Relaxed surfaces of Si4NbHf3As4 (Pmma)

Miller indices refer to the conventional cell with roughly a = 5.0 Å, b = 5.0 Å, c = 16.3 Å. A slab's termination, or an adsorbate's site, needn't be the most stable one. Unless it was free, the lattice is the bulk crystal's, which may come from another functional.

A (001) slab (8 As, 6 Hf, 2 Nb and 8 Si atoms), relaxed in r2SCAN:
24
Lattice="5.0433 0 0 0 5.0441 0 0 0 29.4149" pbc="T T F"
As 2.522 1.261 7.63
As 0 3.783 7.578
Hf 0 1.261 8.525
Hf 2.522 3.783 8.523
Si 1.253 2.53 10.698
Si 3.791 2.53 10.698
Si 1.253 5.036 10.698
Si 3.791 5.036 10.698
Nb 0 3.783 12.739
Hf 2.522 1.261 12.79
As 0 1.261 13.825
As 2.522 3.783 13.767
As 2.522 1.261 15.648
As 0 3.783 15.589
Hf 2.522 3.783 16.625
Nb 0 1.261 16.676
Si 1.253 0.008 18.717
Si 3.791 0.008 18.717
Si 1.253 2.514 18.717
Si 3.791 2.514 18.717
Hf 2.522 1.261 20.892
Hf 0 3.783 20.89
As 0 1.261 21.837
As 2.522 3.783 21.785

A (001) slab with H added as an adsorbate (8 As, 1 H, 6 Hf, 2 Nb and 8 Si atoms), relaxed in r2SCAN with the first 16 atoms held:
25
Lattice="5.0433 0 0 0 5.0441 0 0 0 29.4149" pbc="T T F"
As 0 3.783 6.328
As 2.522 1.261 6.38
Hf 0 1.261 7.275
Hf 2.522 3.783 7.273
Si 1.253 2.53 9.448
Si 3.791 2.53 9.448
Si 1.253 5.036 9.448
Si 3.791 5.036 9.448
Hf 2.522 1.261 11.54
Nb 0 3.783 11.489
As 2.522 3.783 12.517
As 0 1.261 12.575
As 0 3.783 14.339
As 2.522 1.261 14.398
Nb 0 1.261 15.426
Hf 2.522 3.783 15.375
Si 1.252 0.01 17.476
Si 3.791 0.01 17.476
Si 1.252 2.515 17.477
Si 3.791 2.515 17.477
Hf 2.522 1.263 19.644
Hf 0 3.786 19.644
As 0 1.265 20.647
As 2.522 3.784 20.618
H 0 1.265 22.151

A (001) slab with OH added as an adsorbate (8 As, 1 H, 6 Hf, 2 Nb, 1 O and 8 Si atoms), relaxed in r2SCAN with the first 16 atoms held:
26
Lattice="5.0433 0 0 0 5.0441 0 0 0 29.4149" pbc="T T F"
As 0 3.783 6.328
As 2.522 1.261 6.38
Hf 0 1.261 7.275
Hf 2.522 3.783 7.273
Si 1.253 2.53 9.448
Si 3.791 2.53 9.448
Si 1.253 5.036 9.448
Si 3.791 5.036 9.448
Hf 2.522 1.261 11.54
Nb 0 3.783 11.489
As 2.522 3.783 12.517
As 0 1.261 12.575
As 0 3.783 14.339
As 2.522 1.261 14.398
Nb 0 1.261 15.426
Hf 2.522 3.783 15.375
Si 1.252 0.009 17.476
Si 3.792 0.009 17.474
Si 1.251 2.513 17.474
Si 3.791 2.513 17.476
Hf 2.524 1.261 19.639
Hf 5.042 3.78 19.639
As 0.002 1.257 20.58
As 2.519 3.784 20.633
O 4.984 1.322 22.394
H 0.575 0.687 22.751

A (001) slab with OH added as an adsorbate (8 As, 1 H, 6 Hf, 2 Nb, 1 O and 8 Si atoms), relaxed in r2SCAN with the first 16 atoms held:
26
Lattice="5.0433 0 0 0 5.0441 0 0 0 29.4149" pbc="T T F"
As 0 3.783 6.328
As 2.522 1.261 6.38
Hf 0 1.261 7.275
Hf 2.522 3.783 7.273
Si 1.253 2.53 9.448
Si 3.791 2.53 9.448
Si 1.253 5.036 9.448
Si 3.791 5.036 9.448
Hf 2.522 1.261 11.54
Nb 0 3.783 11.489
As 2.522 3.783 12.517
As 0 1.261 12.575
As 0 3.783 14.339
As 2.522 1.261 14.398
Nb 0 1.261 15.426
Hf 2.522 3.783 15.375
Si 1.256 0.013 17.465
Si 3.787 0.013 17.465
Si 1.256 2.508 17.468
Si 3.787 2.508 17.468
Hf 0 3.786 19.618
Hf 2.522 1.27 19.815
As 2.522 3.787 20.423
As 0 1.262 20.472
O 2.522 1.183 21.877
H 2.522 1.932 22.478
